Relaxed structures: P-3m1 Ag2BaS2(0001) on Pbca HfO2(010)

5 cells of Ag2BaS2(0001) on 3 of HfO2(010), with [1-100] along [10-1]; the film is strained by +0.6% and −4.5% in the plane and +1.9% along its normal. The learned potential PET-MAD placed the film on the substrate, for up to three pairs of terminations. DFT then relaxed up to 6 Å on each side of the interface, with the rest of the substrate held and the rest of the film rigid, and the same atoms of each slab alone.

The interface (40 Ag, 20 Ba, 48 Hf, 96 O and 40 S atoms), relaxed in r2SCAN+rVV10:
244
Lattice="5.037 5.2138 0 -10.074 5.2138 0 0 0 61.44" pbc="T T F"
O -2.98 3.417 6.556
O 2.057 3.417 6.556
O -5.501 4.408 6.559
O -0.464 4.408 6.559
O -2.98 8.63 6.556
O -5.501 9.621 6.559
Hf -1.346 2.945 7.564
Hf -8.902 4.876 7.563
Hf -3.865 4.876 7.563
Hf 1.172 4.876 7.563
Hf -6.383 8.159 7.564
Hf -1.346 8.159 7.564
O -0.033 1.41 8.372
O -7.588 6.411 8.371
O -2.551 6.411 8.371
O 2.486 6.411 8.371
O -5.07 6.624 8.372
O -0.033 6.624 8.372
O -7.517 3.921 8.984
O -4.999 3.901 8.985
O -2.48 3.921 8.984
O 0.038 3.9 8.985
O 2.557 3.92 8.984
O -4.999 9.114 8.985
Hf -3.766 2.375 9.82
Hf 1.271 2.375 9.82
Hf -6.284 5.445 9.82
Hf -1.247 5.445 9.82
Hf 3.79 5.445 9.82
Hf -3.766 7.589 9.82
O 0.634 0.657 10.762
O -1.885 1.951 10.764
O -4.403 5.871 10.762
O 0.634 5.871 10.762
O -6.922 7.165 10.764
O -1.885 7.165 10.764
O -4.382 3.249 11.578
O 0.655 3.249 11.578
O -6.901 4.573 11.578
O -1.864 4.573 11.578
O 3.173 4.573 11.578
O -4.382 8.463 11.578
Hf -1.23 2.79 12.519
Hf -8.786 5.031 12.519
Hf -3.749 5.031 12.519
Hf 1.288 5.031 12.519
Hf -6.267 8.004 12.519
Hf -1.23 8.004 12.519
O -0.012 1.242 13.433
O -2.531 1.365 13.433
O -5.049 6.456 13.433
O -0.012 6.456 13.433
O -7.568 6.579 13.433
O -2.531 6.578 13.433
O -2.506 3.849 13.902
O 2.531 3.849 13.902
O -5.025 3.972 13.902
O 0.012 3.972 13.902
O -2.506 9.063 13.902
O -5.025 9.185 13.902
Hf -3.807 2.424 14.816
Hf 1.23 2.424 14.816
Hf -6.325 5.397 14.816
Hf -1.288 5.397 14.816
Hf 3.749 5.397 14.816
Hf -3.807 7.638 14.816
O -0.662 1.962 15.75
O -8.218 5.859 15.75
O -3.181 5.859 15.75
O 1.856 5.859 15.75
O -5.699 7.176 15.75
O -0.662 7.176 15.75
O -3.181 3.252 16.569
O 1.856 3.252 16.569
O -5.699 4.569 16.569
O -0.662 4.569 16.569
O 4.375 4.569 16.569
O -3.181 8.466 16.569
Hf -1.288 2.79 17.503
Hf -8.844 5.031 17.503
Hf -3.807 5.031 17.503
Hf 1.23 5.031 17.503
Hf -6.325 8.004 17.503
Hf -1.288 8.004 17.503
O 0.012 1.365 18.417
O -7.543 6.456 18.417
O -2.506 6.456 18.417
O 2.531 6.456 18.417
O -5.025 6.579 18.417
O 0.012 6.578 18.417
O -5.049 3.849 18.886
O -0.012 3.849 18.886
O -7.568 3.972 18.886
O -2.531 3.972 18.886
O 2.506 3.972 18.886
O -5.049 9.063 18.886
Hf -3.749 2.424 19.8
Hf 1.288 2.424 19.8
Hf -6.267 5.397 19.8
Hf -1.23 5.397 19.8
Hf 3.807 5.397 19.8
Hf -3.749 7.638 19.8
O -1.856 1.968 20.735
O -9.414 5.856 20.735
O -4.375 5.854 20.735
O 0.662 5.857 20.733
O -6.899 7.177 20.735
O -1.849 7.186 20.73
O 0.643 3.265 21.546
O 3.16 4.555 21.549
O -4.399 3.266 21.553
O -6.91 4.569 21.558
O -1.873 4.558 21.557
O -4.386 8.481 21.553
Hf -1.226 2.817 22.499
Hf -8.793 5.019 22.499
Hf -3.763 4.986 22.497
Hf 1.278 4.994 22.489
Hf -6.282 8.032 22.491
Hf -1.238 8.056 22.491
O -2.472 1.31 23.323
O -4.991 6.497 23.333
O -2.473 6.545 23.319
O 0.048 6.522 23.337
O 0.069 1.308 23.355
O -7.504 6.532 23.367
O -2.546 3.795 23.923
O 2.486 3.793 23.912
O -5.069 4.021 23.946
O -0.03 4.04 23.915
O -2.545 9.026 23.944
O -5.063 9.237 23.9
Hf -1.338 5.525 24.715
Hf 3.696 5.501 24.734
Hf -3.865 7.531 24.724
Hf -3.832 2.276 24.78
Hf -6.384 5.538 24.795
Hf 1.178 2.335 24.864
O -0.625 1.914 25.62
O -3.085 5.947 25.652
O 1.989 5.908 25.671
O -8.102 5.97 25.731
O -0.502 7.015 25.726
O -5.589 7.157 25.655
Ag -3.59 4.816 27.608
Ag -6.645 7.84 27.646
Ag 0.324 5.852 27.727
Ag -2.663 8.896 27.731
Ag -0.703 1.67 27.884
S 1.095 3.468 27.913
S -5.001 9.695 28.203
S -5.975 5.438 28.306
S -3.012 2.501 28.355
S -1.974 6.619 28.578
Ba 2.705 5.206 30.204
Ba -8.361 6.26 30.202
Ba -5.292 3.165 30.331
Ba -1.277 4.19 30.28
Ba -4.364 7.301 30.284
S -0.632 1.774 32.119
S -6.707 8.056 32.133
S -2.66 9.121 32.138
S -3.619 4.949 32.175
S 0.406 5.963 32.161
Ag -2.977 2.566 33.052
Ag 1.053 3.608 33.052
Ag -5.999 5.694 33.052
Ag -1.969 6.737 33.052
Ag -4.992 9.865 33.052
Ag -0.633 1.747 34.819
Ag -3.655 4.875 34.819
Ag 0.375 5.918 34.819
Ag -6.677 8.004 34.819
Ag -2.647 9.046 34.819
S -2.982 2.481 35.722
S 1.048 3.523 35.722
S -6.004 5.609 35.722
S -1.974 6.652 35.722
S -4.997 9.78 35.722
Ba -5.331 3.2 37.606
Ba -1.301 4.243 37.606
Ba 2.729 5.285 37.606
Ba -8.353 6.328 37.606
Ba -4.323 7.371 37.606
S -0.628 1.834 39.489
S -3.65 4.962 39.489
S 0.379 6.005 39.489
S -6.672 8.091 39.489
S -2.643 9.133 39.489
Ag -2.977 2.566 40.395
Ag 1.053 3.608 40.395
Ag -5.999 5.694 40.395
Ag -1.969 6.737 40.395
Ag -4.992 9.865 40.395
Ag -0.633 1.747 42.163
Ag -3.655 4.875 42.163
Ag 0.375 5.918 42.163
Ag -6.677 8.004 42.163
Ag -2.647 9.046 42.163
S -2.982 2.481 43.065
S 1.048 3.523 43.065
S -6.004 5.609 43.065
S -1.974 6.652 43.065
S -4.997 9.78 43.065
Ba -5.331 3.2 44.949
Ba -1.301 4.243 44.949
Ba 2.729 5.285 44.949
Ba -8.353 6.328 44.949
Ba -4.323 7.371 44.949
S -0.628 1.834 46.832
S -3.65 4.962 46.832
S 0.379 6.005 46.832
S -6.672 8.091 46.832
S -2.643 9.133 46.832
Ag -2.977 2.566 47.738
Ag 1.053 3.608 47.738
Ag -5.999 5.694 47.738
Ag -1.969 6.737 47.738
Ag -4.992 9.865 47.738
Ag -0.633 1.747 49.506
Ag -3.655 4.875 49.506
Ag 0.375 5.918 49.506
Ag -6.677 8.004 49.506
Ag -2.647 9.046 49.506
S -2.978 2.498 50.424
S 1.051 3.541 50.424
S -6 5.626 50.424
S -1.971 6.669 50.424
S -4.993 9.797 50.424
Ba -5.326 3.243 52.302
Ba -1.296 4.285 52.302
Ba 2.733 5.328 52.302
Ba -8.348 6.371 52.302
Ba -4.319 7.413 52.302
S -0.624 1.87 54.266
S -3.646 4.998 54.266
S 0.384 6.041 54.266
S -6.668 8.127 54.266
S -2.639 9.17 54.266
Ag -2.972 2.623 54.783
Ag 1.057 3.666 54.783
Ag -5.994 5.751 54.783
Ag -1.965 6.794 54.783
Ag -4.987 9.922 54.783

The strained slab of P-3m1 Ag2BaS2(0001) alone (40 Ag, 20 Ba and 40 S atoms), relaxed in r2SCAN+rVV10:
100
Lattice="5.037 5.2138 0 -10.074 5.2138 0 0 0 40.32" pbc="T T F"
Ag -0.631 1.719 6.679
Ag -3.653 4.847 6.68
Ag 0.376 5.891 6.679
Ag -6.675 7.976 6.679
Ag -2.646 9.018 6.679
S -2.98 2.474 7.176
S 1.05 3.517 7.174
S -6.002 5.602 7.175
S -1.973 6.645 7.176
S -4.995 9.773 7.175
Ba -5.33 3.185 9.153
Ba -1.3 4.227 9.153
Ba 2.729 5.27 9.151
Ba -8.352 6.314 9.152
Ba -4.322 7.356 9.153
S -0.627 1.843 11.035
S -3.649 4.972 11.035
S 0.381 6.014 11.035
S -6.671 8.1 11.035
S -2.642 9.143 11.035
Ag -2.976 2.603 11.936
Ag 1.054 3.646 11.936
Ag -5.998 5.731 11.936
Ag -1.968 6.774 11.936
Ag -4.99 9.902 11.936
Ag -0.631 1.785 13.704
Ag -3.654 4.913 13.704
Ag 0.376 5.956 13.704
Ag -6.676 8.041 13.704
Ag -2.646 9.084 13.704
S -2.981 2.518 14.607
S 1.049 3.561 14.607
S -6.003 5.646 14.607
S -1.973 6.689 14.607
S -4.995 9.817 14.607
Ba -5.33 3.237 16.491
Ba -1.3 4.28 16.491
Ba 2.73 5.323 16.491
Ba -8.352 6.366 16.491
Ba -4.322 7.408 16.491
S -0.627 1.872 18.374
S -3.649 5 18.374
S 0.381 6.043 18.374
S -6.671 8.128 18.374
S -2.642 9.171 18.374
Ag -2.976 2.603 19.28
Ag 1.054 3.646 19.28
Ag -5.998 5.731 19.28
Ag -1.968 6.774 19.28
Ag -4.99 9.902 19.28
Ag -0.631 1.785 21.047
Ag -3.654 4.913 21.047
Ag 0.376 5.956 21.047
Ag -6.676 8.041 21.047
Ag -2.646 9.084 21.047
S -2.981 2.518 21.95
S 1.049 3.561 21.95
S -6.003 5.646 21.95
S -1.973 6.689 21.95
S -4.995 9.817 21.95
Ba -5.33 3.237 23.834
Ba -1.3 4.28 23.834
Ba 2.73 5.323 23.834
Ba -8.352 6.366 23.834
Ba -4.322 7.408 23.834
S -0.627 1.872 25.717
S -3.649 5 25.717
S 0.381 6.043 25.717
S -6.671 8.128 25.717
S -2.642 9.171 25.717
Ag -2.976 2.603 26.623
Ag 1.054 3.646 26.623
Ag -5.998 5.731 26.623
Ag -1.968 6.774 26.623
Ag -4.99 9.902 26.623
Ag -0.631 1.785 28.391
Ag -3.654 4.913 28.391
Ag 0.376 5.956 28.391
Ag -6.676 8.041 28.391
Ag -2.646 9.084 28.391
S -2.977 2.535 29.308
S 1.053 3.578 29.308
S -5.999 5.664 29.308
S -1.97 6.707 29.308
S -4.992 9.835 29.308
Ba -5.325 3.28 31.186
Ba -1.295 4.323 31.186
Ba 2.735 5.366 31.186
Ba -8.347 6.408 31.186
Ba -4.317 7.451 31.186
S -0.623 1.908 33.151
S -7.675 3.993 33.151
S -3.645 5.036 33.151
S 0.385 6.079 33.151
S -6.667 8.164 33.151
Ag -2.971 2.661 33.667
Ag 1.059 3.703 33.667
Ag -5.993 5.789 33.667
Ag -1.964 6.832 33.667
Ag -4.986 9.96 33.667
